Relaxed surfaces of Be2TeSe (I-42d)

Miller indices refer to the conventional cell with roughly a = 5.4 Å, c = 10.8 Å. A slab's termination, or an adsorbate's site, needn't be the most stable one. Unless it was free, the lattice is the bulk crystal's, which may come from another functional.

A (110) slab (12 Be, 6 Se and 6 Te atoms), relaxed in r2SCAN+D3(BJ):
24
Lattice="6.585 0 0 -2.191 6.2098 0 0 0 23.9826" pbc="T T F"
Te 1.14 6.203 6.991
Se 5.469 3.095 7.165
Be -0.873 5.164 7.625
Be 3.555 2.254 7.724
Be -0.005 2.45 8.984
Se 2.13 3.15 9.112
Be 2.061 5.415 9.132
Te 6.521 0.049 9.174
Be 3.175 2.284 10.933
Se 3.236 0.038 10.991
Te 5.442 3.144 11.045
Be -1.094 5.565 11.193
Be 2.199 5.565 12.79
Te 2.149 3.144 12.938
Se 6.528 0.038 12.991
Be -0.118 2.284 13.049
Te 3.229 0.049 14.808
Se 5.423 3.15 14.871
Be -1.232 5.415 14.851
Be 3.288 2.45 14.998
Be 0.262 2.254 16.258
Be 2.419 5.164 16.358
Se 2.177 3.095 16.818
Te -2.153 6.203 16.992

A (102) slab (24 Be, 12 Se and 12 Te atoms), relaxed in r2SCAN+D3(BJ):
48
Lattice="5.379 0 0 0 15.2091 0 0 0 23.9793" pbc="T T F"
Te 0.028 -0.001 6.967
Te 5.367 11.345 7.012
Se 0.035 3.876 7.152
Se 5.369 7.612 7.194
Be 4.381 2.045 7.571
Be 4.446 5.721 7.676
Be 4.209 13.304 7.679
Be 4.284 9.379 7.778
Be 1.25 7.717 9.024
Be 1.387 11.383 9.033
Te 2.608 1.903 9.102
Be 1.126 3.823 9.092
Te 2.606 5.723 9.148
Se 2.608 13.289 9.142
Be 1.262 15.096 9.095
Se 2.609 9.503 9.174
Be 4.115 1.891 11.015
Se 5.311 3.801 11.022
Te 5.317 11.403 11.011
Be 3.956 13.407 10.955
Se 5.316 15.199 10.962
Te 5.314 7.611 11.075
Be 3.806 9.511 11.105
Be 3.965 5.601 11.168
Be 1.276 3.898 12.811
Te 2.624 1.888 12.904
Be 1.116 15.197 12.874
Se 2.621 5.698 12.957
Be 1.426 7.608 12.964
Se 2.626 9.509 13.017
Be 1.266 11.301 13.024
Te 2.628 13.305 12.968
Te 5.296 3.777 14.831
Se 5.298 11.419 14.837
Se 5.299 15.206 14.805
Be 3.816 5.676 14.887
Te 5.298 7.597 14.877
Be 3.951 9.612 14.884
Be 4.076 13.325 14.946
Be 3.939 1.783 14.955
Be 1.595 0.12 16.202
Be 1.757 3.778 16.303
Be 1.52 11.404 16.3
Be 1.691 7.454 16.409
Se 2.679 1.887 16.786
Se 2.724 5.623 16.827
Te 2.717 9.5 17.012
Te 2.677 13.363 16.967

A (103) slab (32 Be, 16 Se and 16 Te atoms), relaxed in r2SCAN+D3(BJ) with the first 22 atoms held:
64
Lattice="10.0613 0 0 2.8758 10.3666 0 0 0 26.1894" pbc="T T F"
Se 10.774 2.593 11.231
Se 12.212 7.777 11.231
Be 2.829 3.245 11.604
Be 4.266 8.428 11.604
Se 4.306 1.597 11.976
Se 5.744 6.78 11.976
Be 6.341 2.428 12.433
Be 7.778 7.611 12.433
Te 7.899 0.6 12.722
Te 9.337 5.783 12.722
Be 10.095 1.543 13.095
Be 11.533 6.726 13.095
Te 2.868 4.787 13.468
Te 4.306 9.97 13.468
Be 3.707 0.367 13.757
Be 5.145 5.55 13.757
Se 6.461 3.79 14.213
Se 7.899 8.973 14.213
Be 8.576 4.442 14.586
Be 10.014 9.625 14.586
Se 10.054 2.793 14.959
Se 11.491 7.977 14.959
Te 1.23 1.989 7.246
Te 2.913 7.752 7.249
Be 3.226 10.063 7.845
Se 5.049 1.234 8.144
Be 3.371 2.582 8.198
Se 6.525 6.418 8.178
Be 5.02 7.903 8.229
Se 10.07 5.577 8.905
Se 8.585 0.396 9.048
Be 6.924 1.84 8.966
Be 8.429 6.931 9.014
Be 1.97 6.52 9.32
Be 0.495 1.372 9.451
Te 3.507 4.553 9.607
Te 5.03 9.755 9.766
Be 4.39 0.36 10.076
Be 5.749 5.489 10.05
Te 7.203 3.614 10.472
Te 8.626 8.783 10.475
Be 9.52 4.423 10.709
Be 10.914 9.515 10.807
Be 3.443 8.785 15.379
Be 2.006 3.726 15.482
Te 3.572 1.841 15.711
Te 5.03 6.98 15.719
Be 5.757 2.777 16.118
Be 7.225 7.865 16.134
Te 7.157 0.786 16.421
Te 8.676 5.916 16.586
Be 9.599 1.633 16.733
Be 11.01 6.804 16.873
Se 3.592 10.145 17.13
Be 2.868 0.173 17.205
Be 4.268 5.297 17.194
Se 2.154 4.987 17.293
Se 5.642 3.862 18.033
Be 7.765 4.15 17.987
Se 7.033 9.068 18.025
Be 9.096 9.568 17.965
Be 8.865 0.128 18.345
Te 9.301 2.541 18.939
Te 10.82 8.35 18.945

A (001) slab (12 Be, 6 Se and 6 Te atoms), relaxed in r2SCAN+D3(BJ):
24
Lattice="5.379 0 0 0 5.379 0 0 0 30.3862" pbc="T T F"
Te 5.303 2.783 8.26
Se 2.8 5.281 8.492
Be 1.728 1.593 8.844
Be 4.112 1.166 9.758
Be 1.31 4.179 9.752
Te 2.672 2.657 11.151
Se 0.012 5.361 11.176
Be 1.197 1.302 12.51
Be 4.204 4.027 12.497
Se 5.375 2.655 13.844
Te 2.69 5.339 13.851
Be 4.034 1.459 15.193
Be 1.345 3.845 15.193
Se 2.693 2.655 16.542
Te 5.378 5.339 16.535
Be 1.493 1.302 17.876
Be 3.865 4.027 17.889
Te 0.018 2.657 19.235
Se 2.677 5.361 19.21
Be 3.956 1.166 20.628
Be 1.379 4.179 20.635
Be 0.962 1.593 21.542
Se 5.268 5.281 21.894
Te 2.766 2.783 22.126

A (110) slab (20 Be, 10 Se and 10 Te atoms), relaxed in r2SCAN+D3(BJ) with the first 16 atoms held:
40
Lattice="6.585 0 0 -2.191 6.2098 0 0 0 31.5897" pbc="T T F"
Be 2.26 5.521 12.835
Se 0 0 12.942
Te 2.197 3.105 12.942
Be -0.06 2.241 13.049
Be -1.156 5.346 14.737
Te 3.292 0 14.844
Se -1.096 3.105 14.844
Be 3.356 2.416 14.951
Be 0.063 2.416 16.639
Te 0 0 16.746
Se 2.197 3.105 16.746
Be 2.137 5.346 16.853
Be 3.232 2.241 18.541
Se 3.292 0 18.647
Te -1.096 3.105 18.647
Be -1.032 5.521 18.754
Te 1.202 6.158 7.002
Se -1.058 3.05 7.159
Be -0.821 5.121 7.606
Be 3.611 2.214 7.723
Be 0.054 2.407 8.98
Se 2.189 3.106 9.12
Be 2.121 5.372 9.147
Te 6.581 0.007 9.158
Be 3.235 2.238 10.941
Te -1.085 3.099 11.038
Se 1.108 6.202 11.014
Be -1.03 5.518 11.164
Be 2.263 5.518 20.426
Be -0.058 2.238 20.649
Te 2.207 3.099 20.552
Se -2.184 6.202 20.576
Te 3.289 0.007 22.432
Be -1.171 5.372 22.443
Se 5.482 3.106 22.47
Be 3.346 2.407 22.61
Be 0.318 2.214 23.867
Be 2.471 5.121 23.983
Se 2.235 3.05 24.431
Te -2.091 6.158 24.588

A (102) slab (36 Be, 18 Se and 18 Te atoms), relaxed in r2SCAN+D3(BJ) with the first 24 atoms held:
72
Lattice="5.379 0 0 0 15.2091 0 0 0 29.6827" pbc="T T F"
Be 1.345 3.905 12.833
Te 2.69 1.897 12.94
Se 2.69 5.7 12.94
Be 1.496 7.601 12.94
Se 2.69 9.502 12.94
Te 2.69 13.304 12.94
Be 1.194 15.205 12.94
Be 1.345 11.296 13.047
Be 4.034 9.607 14.735
Te 0 3.797 14.841
Be 3.883 5.698 14.841
Te 0 7.599 14.841
Se 0 11.402 14.841
Be 4.185 13.303 14.841
Se 0 15.204 14.841
Be 4.034 1.789 14.948
Be 1.345 0.1 16.636
Se 2.69 1.895 16.742
Be 1.496 3.796 16.742
Se 2.69 5.697 16.742
Te 2.69 9.499 16.742
Be 1.194 11.4 16.742
Te 2.69 13.302 16.742
Be 1.345 7.491 16.849
Te 0.097 0.003 6.99
Te 0.053 11.352 7.01
Se 0.103 3.867 7.161
Se 0.053 7.605 7.175
Be 4.439 2.044 7.587
Be 4.512 5.715 7.669
Be 4.272 13.307 7.678
Be 4.351 9.377 7.752
Be 1.318 7.712 9.005
Be 1.454 11.387 9.031
Te 2.677 1.902 9.133
Be 1.192 3.819 9.103
Te 2.673 5.718 9.142
Se 2.674 9.502 9.141
Se 2.676 13.293 9.142
Be 1.327 15.1 9.121
Be 4.032 13.412 10.945
Be 4.186 1.89 11.045
Se 0.004 3.799 11.036
Te 0.01 11.406 11.016
Se 0.013 15.204 11
Te 0.002 7.608 11.054
Be 3.881 9.513 11.055
Be 4.038 5.597 11.157
Be 4.038 5.799 18.526
Be 3.881 1.884 18.628
Te 0.002 3.789 18.629
Se 0.004 7.598 18.647
Be 4.186 9.506 18.637
Se 0.013 11.401 18.683
Be 4.032 13.194 18.738
Te 0.01 15.2 18.667
Se 2.674 1.894 20.541
Te 2.673 5.679 20.541
Te 2.677 9.495 20.55
Se 2.676 13.313 20.541
Be 1.192 7.578 20.58
Be 1.327 11.505 20.561
Be 1.454 0.009 20.652
Be 1.318 3.685 20.678
Be 4.351 2.019 21.931
Be 4.512 5.682 22.013
Be 4.272 13.299 22.005
Be 4.439 9.353 22.096
Se 0.053 3.792 22.507
Se 0.103 7.53 22.521
Te 0.053 0.045 22.673
Te 0.097 11.393 22.693
